Relaxed crystal structures

FeNi24Ga7 (Pm-3m), relaxed in r2SCAN:
{"group": "Pm-3m", "cell": {"a": 7.072}, "sites": [["Fe", "1a", 0, 0, 0], ["Ga", "1b", 0.5, 0.5, 0.5], ["Ga", "3c", 0, 0.5, 0.5], ["Ga", "3d", 0.5, 0, 0], ["Ni", "12i", 0, 0.2488, 0.2488], ["Ni", "12j", 0.5, 0.2498, 0.2498]]}

FeNi24Ga4Ge3 (Pm-3m), relaxed in r2SCAN:
{"group": "Pm-3m", "cell": {"a": 7.068}, "sites": [["Fe", "1a", 0, 0, 0], ["Ga", "1b", 0.5, 0.5, 0.5], ["Ge", "3c", 0, 0.5, 0.5], ["Ga", "3d", 0.5, 0, 0], ["Ni", "12i", 0, 0.2489, 0.2489], ["Ni", "12j", 0.5, 0.25, 0.25]]}

FeNi24Ga4Si3 (Pm-3m), relaxed in r2SCAN:
{"group": "Pm-3m", "cell": {"a": 7.016}, "sites": [["Fe", "1a", 0, 0, 0], ["Ga", "1b", 0.5, 0.5, 0.5], ["Si", "3c", 0, 0.5, 0.5], ["Ga", "3d", 0.5, 0, 0], ["Ni", "12i", 0, 0.2519, 0.2519], ["Ni", "12j", 0.5, 0.2506, 0.2506]]}

FeNi12Ga2Sb (I4/mmm), relaxed in r2SCAN:
{"group": "I4/mmm", "cell": {"a": 7.139, "c": 7.157}, "sites": [["Fe", "2a", 0, 0, 0], ["Sb", "2b", 0, 0, 0.5], ["Ga", "4c", 0, 0.5, 0], ["Ni", "8h", 0.245, 0.245, 0], ["Ni", "16n", 0, 0.2525, 0.2445]]}

MnNi12Ga2Sb (I4/mmm), relaxed in r2SCAN:
{"group": "I4/mmm", "cell": {"a": 7.172, "c": 7.149}, "sites": [["Mn", "2a", 0, 0, 0], ["Sb", "2b", 0, 0, 0.5], ["Ga", "4c", 0, 0.5, 0], ["Ni", "8h", 0.2467, 0.2467, 0], ["Ni", "16n", 0, 0.2543, 0.2463]]}

FeNi15Ga2Sb2 (R-3m), relaxed in r2SCAN:
{"group": "R-3m", "cell": {"a": 5.09, "c": 31.094}, "sites": [["Fe", "3a", 0, 0, 0], ["Ga", "6c", 0, 0, 0.2006], ["Sb", "6c", 0, 0, 0.4016], ["Ni", "9e", 0.5, 0, 0], ["Ni", "18h", 0.5033, 0.4967, 0.1985], ["Ni", "18h", 0.5015, 0.4985, 0.3995]]}

CoNi12Ga2Sb (I4/mmm), relaxed in r2SCAN:
{"group": "I4/mmm", "cell": {"a": 7.125, "c": 7.152}, "sites": [["Co", "2a", 0, 0, 0], ["Sb", "2b", 0, 0, 0.5], ["Ga", "4c", 0, 0.5, 0], ["Ni", "8h", 0.2444, 0.2444, 0], ["Ni", "16n", 0, 0.2516, 0.2435]]}

CoNi12Ga2Sb (P4/mmm), relaxed in r2SCAN:
{"group": "P4/mmm", "cell": {"a": 3.573, "c": 14.207}, "sites": [["Co", "1a", 0, 0, 0], ["Sb", "1b", 0, 0, 0.5], ["Ga", "2g", 0, 0, 0.2425], ["Ni", "1c", 0.5, 0.5, 0], ["Ni", "1d", 0.5, 0.5, 0.5], ["Ni", "2h", 0.5, 0.5, 0.2436], ["Ni", "4i", 0, 0.5, 0.1188], ["Ni", "4i", 0, 0.5, 0.3661]]}
